Relaxed point defects in PBH (P-3m1)

Each is one defect in a periodic cell, named by the atoms that it adds and removes. Nearby atoms may have rearranged, and its site needn't be the most stable one. Unless it was free, the lattice is the bulk crystal's, which may come from another functional.

Si in place of one P atom (B24H24P23Si, charge -1), loosely relaxed in r2SCAN+rVV10:
72
Lattice="6.4431 0 -7.4997 -3.2215 5.5799 -7.4997 3.2215 5.5799 7.4997" pbc="T T T"
Si 3.227 5.578 -13.816
H 3.23 3.713 -10.383
H 1.602 6.509 -10.387
H 4.836 6.523 -10.385
B 3.228 3.721 -9.176
B 1.607 6.513 -9.18
B 4.832 6.52 -9.177
P 4.836 2.784 -8.584
P -0.002 5.584 -8.586
P 3.22 5.582 -8.608
P 4.84 8.377 -8.587
P 1.617 2.78 -6.407
P 4.845 2.801 -6.392
P 0.001 5.563 -6.395
P 3.226 5.577 -6.424
P 6.442 5.591 -6.409
P 1.605 8.365 -6.407
P 4.823 8.367 -6.391
B 3.229 1.85 -5.829
B 6.444 1.915 -5.782
B -1.558 4.613 -5.781
B 1.626 4.646 -5.845
B 4.826 4.657 -5.845
B -0.007 7.43 -5.829
B 3.212 7.416 -5.844
B 6.447 7.44 -5.826
B 4.783 10.194 -5.784
H 3.216 1.861 -4.62
H 6.442 2.009 -4.574
H -1.477 4.57 -4.573
H 1.635 4.652 -4.636
H 4.817 4.668 -4.636
H 0.005 7.44 -4.621
H 3.211 7.41 -4.635
H 6.443 7.425 -4.618
H 4.7 10.146 -4.578
H 1.673 0.969 -2.898
H 0.005 3.718 -2.877
H 3.215 3.712 -2.882
H 6.448 3.727 -2.876
H 1.609 6.523 -2.882
H 4.845 6.51 -2.883
H 7.994 6.55 -2.897
H 0.004 9.226 -2.9
H 3.216 9.299 -2.876
B 1.609 0.933 -1.692
B 0.003 3.72 -1.67
B 3.219 3.72 -1.674
B 6.445 3.727 -1.668
B 1.612 6.518 -1.674
B 4.839 6.511 -1.676
B 8.058 6.515 -1.692
B 0.002 9.305 -1.695
B 3.217 9.304 -1.668
P 1.608 2.786 -1.083
P 4.832 2.789 -1.097
P 0 5.583 -1.099
P 3.223 5.581 -1.104
P 6.45 5.581 -1.085
P 1.605 8.373 -1.084
P 4.833 8.369 -1.097
P 1.598 2.801 1.109
P 3.223 5.577 1.079
P 6.441 5.562 1.107
P 1.629 8.369 1.11
B 4.817 4.649 1.658
B 1.617 4.661 1.658
B 3.229 7.417 1.661
H 1.625 4.67 2.867
H 4.808 4.652 2.866
H 3.232 7.409 2.87
P 3.222 5.578 6.412

Si in place of one P atom (B24H24P23Si, charge +1), loosely relaxed in r2SCAN+rVV10:
72
Lattice="6.4431 0 -7.4997 -3.2215 5.5799 -7.4997 3.2215 5.5799 7.4997" pbc="T T T"
Si 3.211 5.447 -13.884
H 3.203 3.731 -10.397
H 1.604 6.516 -10.39
H 4.823 6.549 -10.397
B 3.207 3.735 -9.188
B 1.601 6.525 -9.181
B 4.822 6.528 -9.19
P 4.828 2.808 -8.629
P -0.007 5.586 -8.601
P 3.219 5.592 -8.614
P 4.825 8.397 -8.601
P 1.606 2.794 -6.409
P 4.809 2.755 -6.435
P 0.022 5.573 -6.407
P 3.225 5.574 -6.425
P 6.435 5.563 -6.428
P 1.601 8.372 -6.409
P 4.822 8.357 -6.411
B 3.2 1.849 -5.821
B 6.437 2.019 -5.771
B 1.626 4.649 -5.832
B -1.537 4.658 -5.757
B 4.83 4.673 -5.826
B 0.007 7.432 -5.817
B 3.215 7.439 -5.824
B 6.434 7.459 -5.817
B 4.744 10.234 -5.76
H 6.436 1.79 -4.588
H 3.21 1.86 -4.613
H -1.472 4.567 -4.556
H 4.825 4.627 -4.622
H 1.628 4.668 -4.623
H -0.002 7.449 -4.609
H 3.217 7.43 -4.617
H 6.432 7.406 -4.612
H 4.673 10.142 -4.558
H 1.678 0.986 -2.921
H 3.224 3.732 -2.894
H 6.43 3.723 -2.896
H -0.004 3.755 -2.901
H 4.82 6.52 -2.893
H 1.606 6.553 -2.895
H 7.974 6.565 -2.923
H -0.006 9.325 -2.898
H 3.215 9.308 -2.891
B 1.619 0.942 -1.716
B -0.007 3.735 -1.693
B 3.219 3.737 -1.686
B 6.431 3.735 -1.686
B 1.605 6.53 -1.688
B 4.824 6.525 -1.684
B 8.031 6.52 -1.718
B -0.008 9.306 -1.69
B 3.217 9.315 -1.683
P 1.6 2.81 -1.126
P 4.827 2.8 -1.104
P -0.007 5.606 -1.12
P 3.209 5.594 -1.109
P 6.431 5.589 -1.105
P 1.603 8.399 -1.098
P 4.821 8.375 -1.103
P 1.619 2.757 1.066
P 3.201 5.576 1.073
P 6.407 5.569 1.09
P 1.601 8.357 1.091
B 4.801 4.65 1.666
B 1.598 4.675 1.674
B 3.213 7.441 1.677
H 1.602 4.629 2.878
H 4.799 4.67 2.874
H 3.208 7.432 2.885
P 3.215 5.641 6.378

Si in place of one P atom (B24H24P23Si, atomic moments summing to 0.6 μB), loosely relaxed in r2SCAN+rVV10:
72
Lattice="6.4431 0 -7.4997 -3.2215 5.5799 -7.4997 3.2215 5.5799 7.4997" pbc="T T T"
Si 3.222 5.512 -13.854
H 3.227 3.72 -10.383
H 1.608 6.514 -10.377
H 4.838 6.538 -10.381
B 3.224 3.728 -9.175
B 1.611 6.518 -9.169
B 4.833 6.526 -9.174
P 4.836 2.795 -8.604
P -0.001 5.584 -8.586
P 3.227 5.586 -8.603
P 4.838 8.389 -8.587
P 1.614 2.787 -6.402
P 4.827 2.772 -6.411
P 0.024 5.566 -6.395
P 3.231 5.577 -6.418
P 6.445 5.581 -6.409
P 1.609 8.364 -6.402
P 4.831 8.372 -6.392
B 3.217 1.849 -5.818
B 6.446 1.971 -5.759
B -1.54 4.645 -5.761
B 1.634 4.648 -5.832
B 4.837 4.66 -5.829
B 0.008 7.429 -5.816
B 3.225 7.432 -5.827
B 6.443 7.451 -5.813
B 4.768 10.226 -5.763
H 3.215 1.858 -4.61
H 6.446 1.895 -4.557
H -1.466 4.579 -4.557
H 4.828 4.648 -4.622
H 1.639 4.659 -4.623
H 0.01 7.443 -4.608
H 3.222 7.424 -4.619
H 6.442 7.422 -4.606
H 4.687 10.162 -4.559
H 1.679 0.971 -2.906
H 0.005 3.733 -2.881
H 3.222 3.718 -2.882
H 6.447 3.725 -2.878
H 1.61 6.538 -2.88
H 4.836 6.516 -2.881
H 7.991 6.554 -2.907
H 0.003 9.268 -2.9
H 3.221 9.305 -2.878
B 1.619 0.935 -1.7
B 0.003 3.729 -1.674
B 3.223 3.727 -1.674
B 6.444 3.731 -1.67
B 1.614 6.525 -1.672
B 4.834 6.517 -1.673
B 8.049 6.517 -1.701
B 0.002 9.307 -1.693
B 3.224 9.309 -1.671
P 1.613 2.793 -1.104
P 4.837 2.799 -1.093
P -0.001 5.591 -1.099
P 3.22 5.585 -1.1
P 6.445 5.588 -1.091
P 1.607 8.389 -1.086
P 4.834 8.376 -1.094
P 1.623 2.778 1.092
P 3.213 5.58 1.086
P 6.427 5.569 1.101
P 1.61 8.368 1.107
B 4.813 4.649 1.664
B 1.609 4.663 1.673
B 3.221 7.434 1.676
H 1.618 4.65 2.88
H 4.809 4.661 2.872
H 3.221 7.425 2.883
P 3.22 5.602 6.393
